Relaxed structures: In0.5Ga0.5P/In0.0625Al0.5Ga0.4375P on GaAs(001)

Each layer is strained to the substrate's lattice, and an alloy is one quasirandom cell.

Bulk In0.0625Al0.5Ga0.4375P, strained in its (001) plane (8 Al, 7 Ga, 1 In and 16 P atoms), relaxed in r2SCAN+rVV10:
32
Lattice="7.9917 0 0 0 7.9917 0 0 0 10.6101" pbc="T T T"
In 0 0.002 0.665
Ga 3.997 3.997 0.661
Ga 7.989 3.998 0.656
Al 3.998 7.99 0.666
P 1.997 3.995 1.992
P 5.993 3.997 1.993
P 2.096 0 2.076
P 5.899 0 2.073
Al 2.013 2.014 3.339
Al 5.978 2.013 3.342
Al 2.013 5.977 3.337
Ga 5.98 5.977 3.34
P 0 1.998 4.64
P 7.991 5.993 4.641
P 3.995 2.01 4.669
P 3.996 5.983 4.669
Al 3.996 3.998 5.966
Ga 7.99 3.998 5.964
Al 3.996 7.99 5.975
Al 7.99 7.99 5.97
P 2.008 3.996 7.268
P 5.983 3.996 7.266
P 1.996 7.989 7.294
P 5.995 7.991 7.291
Al 2.011 2.015 8.596
Ga 5.982 2.016 8.597
Ga 2.01 5.973 8.597
Ga 5.982 5.974 8.596
P 3.998 1.999 9.944
P 0 2.095 9.865
P -0.001 5.902 9.87
P 3.996 5.991 9.945

A superlattice of the two layers (12 Al, 22 Ga, 14 In and 48 P atoms), relaxed in r2SCAN:
96
Lattice="7.9917 0 0 0 7.9917 0 0 0 32.9096" pbc="T T T"
Ga 7.969 4.016 0.65
Ga 4.009 4.01 0.691
Ga 4.016 7.97 0.675
In 7.97 7.979 0.698
P 1.986 4.001 1.936
P 2.114 0.003 2.048
P 5.995 4.076 2.016
P 5.875 7.899 2.129
In 2.041 2.041 3.52
In 5.958 2.03 3.519
Ga 5.953 5.95 3.476
In 2.03 5.959 3.519
P 7.869 5.991 4.849
P 0.004 1.991 4.983
P 4.113 5.884 4.97
P 4 2.111 5.105
In 7.955 4.034 6.441
In 7.946 7.945 6.445
In 4.034 7.955 6.445
Ga 4.04 4.039 6.451
P 2.107 4.107 7.806
P 5.889 4.002 7.923
P 1.993 7.88 7.919
P 5.991 0.006 8.037
In 2.031 2.031 9.272
Ga 5.955 2.037 9.29
Ga 2.036 5.958 9.263
Ga 5.963 5.967 9.274
P 0.002 5.886 10.525
P 7.883 2.113 10.638
P 4.001 5.997 10.632
P 4.102 1.991 10.746
Ga 4.027 4.032 11.98
Ga 7.95 4.04 11.992
Ga 4.04 7.951 12.021
In 7.958 7.958 11.985
P 2.008 4.003 13.224
P 2.096 0.001 13.344
P 5.971 4.11 13.353
P 5.906 7.873 13.473
In 2.044 2.045 14.811
In 5.955 2.035 14.814
In 2.034 5.954 14.817
Ga 5.95 5.947 14.851
P 7.899 5.889 16.196
P 0.004 2.105 16.276
P 4.082 5.974 16.325
P 4 2.009 16.408
Ga 7.972 4.016 17.644
In 7.976 7.972 17.628
Ga 4.012 4.011 17.681
Al 4.014 7.972 17.661
P 1.988 4.016 18.976
P 6.001 3.999 19.009
P 2.089 7.974 19.04
P 5.906 7.99 19.072
Al 2.009 2.011 20.3
Al 5.983 2.01 20.338
Al 2.01 5.981 20.331
Ga 5.985 5.98 20.342
P 0.009 1.997 21.621
P 3.987 2.009 21.643
P 0.003 5.996 21.637
P 3.994 5.985 21.659
Ga 0.002 3.996 22.948
Al 3.994 3.995 22.947
Al 0.003 0.002 22.952
Al 3.994 0.002 22.956
P 5.984 3.994 24.247
P 1.996 0 24.272
P 5.997 0.001 24.264
P 2.01 3.996 24.253
Al 2.01 2.012 25.573
Ga 5.985 2.011 25.573
Ga 2.009 5.978 25.575
Ga 5.985 5.979 25.573
P 0.002 2.089 26.845
P 3.997 1.99 26.91
P 0.002 5.907 26.854
P 3.995 6 26.916
Ga 0 3.995 28.242
Ga 3.995 3.994 28.215
In 0.004 0.005 28.27
Al 3.996 0.002 28.259
P 5.974 3.99 29.546
P 2.017 3.987 29.561
P 2.103 0.009 29.686
P 5.893 0 29.668
Al 2.033 2.033 30.945
Al 5.961 2.029 30.916
Al 2.028 5.959 30.906
Ga 5.956 5.954 30.902
P 7.986 5.907 32.147
P 7.975 2.09 32.178
P 4.016 2.015 32.289
P 3.996 5.971 32.256
